Relaxed structures from a DFT study of acetic acid adsorbed on Ge(100)-(2×1), with one H on each dimer atom

They can include metastable forms and reference structures, such as a clean host or a free molecule. Learned potentials proposed many of the starting structures, and made any amorphous part.

A slab (C2Ge56H28O2), relaxed in r2SCAN+rVV10 with the first 32 atoms held:
88
Lattice="11.3135 0 0 0 11.3135 0 0 0 32" pbc="T T F"
H 3.677 0.849 5.007
H 9.331 0.846 5
H 4.808 1.98 5.007
H 10.467 1.982 5
H 0.846 3.674 5
H 6.505 3.677 5.007
H 1.982 4.811 5
H 7.637 4.808 5.007
H 3.674 6.503 5
H 9.334 6.505 5.007
H 4.811 7.639 5
H 10.465 7.637 5.007
H 0.849 9.334 5.007
H 6.503 9.331 5
H 1.98 10.465 5.007
H 7.639 10.467 5
Ge 2.828 0 5.937
Ge 8.485 0 5.937
Ge 0 2.828 5.937
Ge 5.657 2.828 5.937
Ge 2.828 5.657 5.937
Ge 8.485 5.657 5.937
Ge 0 8.485 5.937
Ge 5.657 8.485 5.937
Ge 1.414 1.414 7.352
Ge 7.071 1.414 7.352
Ge 4.243 4.243 7.352
Ge 9.899 4.243 7.352
Ge 1.414 7.071 7.352
Ge 7.071 7.071 7.352
Ge 4.243 9.899 7.352
Ge 9.899 9.899 7.352
Ge 11.291 0.021 8.757
Ge 8.507 2.806 8.757
Ge 2.807 2.85 8.757
Ge 0.022 5.635 8.757
Ge 5.636 5.68 8.758
Ge 2.851 8.463 8.758
Ge 8.462 8.507 8.759
Ge 5.679 11.291 8.759
Ge 4.241 1.413 10.083
Ge 7.073 4.244 10.082
Ge 9.898 7.069 10.083
Ge 1.416 9.902 10.082
Ge 9.897 1.411 10.252
Ge 1.415 4.243 10.252
Ge 4.251 7.079 10.254
Ge 7.066 9.895 10.256
Ge 5.658 2.828 11.441
Ge 8.481 5.661 11.448
Ge 0 8.486 11.441
Ge 2.833 11.308 11.448
Ge 11.312 2.826 11.707
Ge 2.834 5.662 11.703
Ge 5.659 8.487 11.73
Ge 8.481 11.309 11.713
Ge 1.494 1.333 12.993
Ge 6.986 1.495 13.002
Ge 4.325 4.165 12.993
Ge 9.819 4.322 12.993
Ge 7.156 6.992 13.017
Ge 1.338 7.153 12.993
Ge 9.98 9.813 13.002
Ge 4.164 9.984 13.017
Ge 3.352 2.309 14.248
Ge 10.794 6.18 14.248
Ge 5.114 0.545 14.261
Ge 7.958 3.355 14.255
Ge 6.193 5.12 14.255
Ge 9.031 7.941 14.261
Ge 2.293 9.021 14.255
Ge 0.527 10.786 14.255
O 5.76 8.587 15.41
H 5.472 0.214 15.719
H 2.973 2.691 15.691
H 8.334 2.979 15.7
H 5.818 5.469 15.709
H 11.177 5.801 15.691
H 8.701 8.3 15.719
H 2.641 8.645 15.709
H 0.151 11.161 15.7
C 5.751 8.576 16.62
H 4.427 7.256 16.68
H 7.238 10.066 16.912
O 4.939 7.766 17.326
C 6.602 9.422 17.511
H 7.21 8.781 18.151
H 5.965 10.021 18.164

A slab (C2Ge56H28O2), relaxed in r2SCAN+rVV10 with the first 32 atoms held:
88
Lattice="11.3135 0 0 0 11.3135 0 0 0 32" pbc="T T F"
H 3.677 0.849 5.007
H 9.331 0.846 5
H 4.808 1.98 5.007
H 10.467 1.982 5
H 0.846 3.674 5
H 6.505 3.677 5.007
H 1.982 4.811 5
H 7.637 4.808 5.007
H 3.674 6.503 5
H 9.334 6.505 5.007
H 4.811 7.639 5
H 10.465 7.637 5.007
H 0.849 9.334 5.007
H 6.503 9.331 5
H 1.98 10.465 5.007
H 7.639 10.467 5
Ge 2.828 0 5.937
Ge 8.485 0 5.937
Ge 0 2.828 5.937
Ge 5.657 2.828 5.937
Ge 2.828 5.657 5.937
Ge 8.485 5.657 5.937
Ge 0 8.485 5.937
Ge 5.657 8.485 5.937
Ge 1.414 1.414 7.352
Ge 7.071 1.414 7.352
Ge 4.243 4.243 7.352
Ge 9.899 4.243 7.352
Ge 1.414 7.071 7.352
Ge 7.071 7.071 7.352
Ge 4.243 9.899 7.352
Ge 9.899 9.899 7.352
Ge 11.291 0.021 8.757
Ge 8.506 2.807 8.757
Ge 2.807 2.852 8.758
Ge 0.024 5.635 8.758
Ge 5.634 5.678 8.759
Ge 2.851 8.46 8.758
Ge 8.463 8.507 8.758
Ge 5.678 11.293 8.757
Ge 4.245 1.418 10.084
Ge 7.067 4.239 10.084
Ge 9.902 7.072 10.081
Ge 1.412 9.895 10.081
Ge 9.899 1.415 10.251
Ge 1.421 4.248 10.256
Ge 4.236 7.064 10.257
Ge 7.069 9.899 10.251
Ge 8.486 5.656 11.437
Ge 0.005 8.479 11.448
Ge 2.829 11.311 11.436
Ge 5.647 2.837 11.454
Ge 8.483 0.002 11.709
Ge 0.004 2.831 11.706
Ge 2.83 5.654 11.734
Ge 5.654 8.48 11.706
Ge 1.498 1.332 12.989
Ge 6.987 1.497 12.996
Ge 4.322 4.162 13.032
Ge 9.816 4.322 12.994
Ge 7.152 6.985 12.991
Ge 1.333 7.15 13.017
Ge 9.979 9.818 12.992
Ge 4.162 9.981 12.993
Ge 9.007 7.958 14.249
Ge 0.525 10.791 14.248
Ge 5.126 0.526 14.255
Ge 3.356 2.284 14.261
Ge 7.958 3.357 14.255
Ge 6.199 5.127 14.262
Ge 10.769 6.192 14.253
Ge 2.291 9.029 14.25
O 2.868 5.603 15.54
H 5.504 0.141 15.697
H 2.954 2.606 15.709
H 8.342 2.979 15.697
H 5.874 5.526 15.711
H 11.112 5.815 15.708
H 8.629 8.333 15.694
H 2.67 8.688 15.706
H 0.152 11.169 15.694
C 2.834 5.649 16.748
H 1.524 6.986 16.747
H 4.275 4.13 17.123
O 2.014 6.483 17.416
C 3.664 4.83 17.683
H 4.301 5.494 18.27
H 3.02 4.297 18.384

A slab (C2Ge56H28O2), relaxed in r2SCAN+rVV10 with the first 32 atoms held:
88
Lattice="11.3135 0 0 0 11.3135 0 0 0 32" pbc="T T F"
H 3.677 0.849 5.007
H 9.331 0.846 5
H 4.808 1.98 5.007
H 10.467 1.982 5
H 0.846 3.674 5
H 6.505 3.677 5.007
H 1.982 4.811 5
H 7.637 4.808 5.007
H 3.674 6.503 5
H 9.334 6.505 5.007
H 4.811 7.639 5
H 10.465 7.637 5.007
H 0.849 9.334 5.007
H 6.503 9.331 5
H 1.98 10.465 5.007
H 7.639 10.467 5
Ge 2.828 0 5.937
Ge 8.485 0 5.937
Ge 0 2.828 5.937
Ge 5.657 2.828 5.937
Ge 2.828 5.657 5.937
Ge 8.485 5.657 5.937
Ge 0 8.485 5.937
Ge 5.657 8.485 5.937
Ge 1.414 1.414 7.352
Ge 7.071 1.414 7.352
Ge 4.243 4.243 7.352
Ge 9.899 4.243 7.352
Ge 1.414 7.071 7.352
Ge 7.071 7.071 7.352
Ge 4.243 9.899 7.352
Ge 9.899 9.899 7.352
Ge 11.292 0.022 8.757
Ge 8.508 2.807 8.757
Ge 2.806 2.851 8.758
Ge 0.023 5.635 8.759
Ge 5.634 5.678 8.758
Ge 2.85 8.462 8.758
Ge 8.463 8.507 8.758
Ge 5.678 11.291 8.757
Ge 4.244 1.416 10.083
Ge 7.07 4.241 10.083
Ge 9.901 7.073 10.083
Ge 1.412 9.898 10.083
Ge 9.902 1.417 10.252
Ge 1.42 4.248 10.256
Ge 4.235 7.064 10.255
Ge 7.07 9.899 10.252
Ge 2.828 0.001 11.441
Ge 5.652 2.833 11.447
Ge 8.486 5.656 11.441
Ge 0.005 8.48 11.448
Ge 8.487 0.002 11.707
Ge 0.005 2.833 11.712
Ge 2.828 5.655 11.73
Ge 5.652 8.48 11.705
Ge 1.5 1.335 13.001
Ge 6.991 1.496 12.993
Ge 4.323 4.159 13.016
Ge 9.82 4.329 13.001
Ge 7.15 6.989 12.994
Ge 1.331 7.15 13.017
Ge 9.98 9.819 12.994
Ge 4.16 9.978 12.994
Ge 5.132 0.522 14.249
Ge 3.371 2.286 14.261
Ge 7.96 3.356 14.254
Ge 6.195 5.12 14.255
Ge 10.771 6.199 14.262
Ge 9.007 7.961 14.25
Ge 2.291 9.024 14.254
Ge 0.527 10.789 14.254
O 2.764 5.593 15.416
H 5.512 0.139 15.692
H 3.009 2.621 15.717
H 8.336 2.98 15.699
H 5.849 5.494 15.71
H 11.107 5.837 15.719
H 8.624 8.34 15.693
H 2.665 8.68 15.71
H 0.152 11.165 15.699
C 2.797 5.618 16.626
H 4.108 6.953 16.646
H 1.311 4.137 16.964
O 3.613 6.444 17.307
C 1.975 4.771 17.542
H 2.634 4.159 18.16
H 1.4 5.409 18.215

A slab (Ge56H24), relaxed in r2SCAN+rVV10 with the first 32 atoms held:
80
Lattice="11.3135 0 0 0 11.3135 0 0 0 28" pbc="T T F"
H 3.677 0.849 5.007
H 9.331 0.846 5
H 4.808 1.98 5.007
H 10.467 1.982 5
H 0.846 3.674 5
H 6.505 3.677 5.007
H 1.982 4.811 5
H 7.637 4.808 5.007
H 3.674 6.503 5
H 9.334 6.505 5.007
H 4.811 7.639 5
H 10.465 7.637 5.007
H 0.849 9.334 5.007
H 6.503 9.331 5
H 1.98 10.465 5.007
H 7.639 10.467 5
Ge 2.828 0 5.937
Ge 8.485 0 5.937
Ge 0 2.828 5.937
Ge 5.657 2.828 5.937
Ge 2.828 5.657 5.937
Ge 8.485 5.657 5.937
Ge 0 8.485 5.937
Ge 5.657 8.485 5.937
Ge 1.414 1.414 7.352
Ge 7.071 1.414 7.352
Ge 4.243 4.243 7.352
Ge 9.899 4.243 7.352
Ge 1.414 7.071 7.352
Ge 7.071 7.071 7.352
Ge 4.243 9.899 7.352
Ge 9.899 9.899 7.352
Ge 11.291 0.022 8.758
Ge 8.507 2.807 8.758
Ge 2.807 2.851 8.758
Ge 0.022 5.635 8.758
Ge 5.635 5.679 8.758
Ge 2.85 8.463 8.758
Ge 8.463 8.507 8.758
Ge 5.679 11.292 8.758
Ge 4.243 1.415 10.084
Ge 7.07 4.242 10.085
Ge 9.9 7.071 10.084
Ge 1.414 9.899 10.084
Ge 9.899 1.414 10.254
Ge 1.415 4.243 10.254
Ge 4.242 7.071 10.254
Ge 7.071 9.899 10.254
Ge 2.828 0 11.445
Ge 5.656 2.829 11.448
Ge 8.485 5.657 11.445
Ge 0 8.485 11.448
Ge 8.485 0 11.713
Ge 0 2.829 11.713
Ge 2.828 5.657 11.716
Ge 5.656 8.485 11.713
Ge 1.496 1.332 13.001
Ge 6.989 1.496 13.004
Ge 4.325 4.16 13.007
Ge 9.817 4.325 13.002
Ge 7.153 6.989 13.002
Ge 1.331 7.154 13.006
Ge 9.981 9.818 13.003
Ge 4.16 9.982 13.002
Ge 5.126 0.53 14.262
Ge 3.358 2.296 14.262
Ge 7.955 3.359 14.262
Ge 6.189 5.127 14.263
Ge 10.78 6.187 14.263
Ge 9.015 7.955 14.262
Ge 2.298 9.018 14.262
Ge 0.53 10.784 14.261
H 5.504 0.151 15.703
H 2.976 2.672 15.704
H 8.334 2.982 15.704
H 5.811 5.508 15.705
H 11.158 5.807 15.705
H 8.635 8.334 15.703
H 2.678 8.641 15.704
H 0.154 11.163 15.703
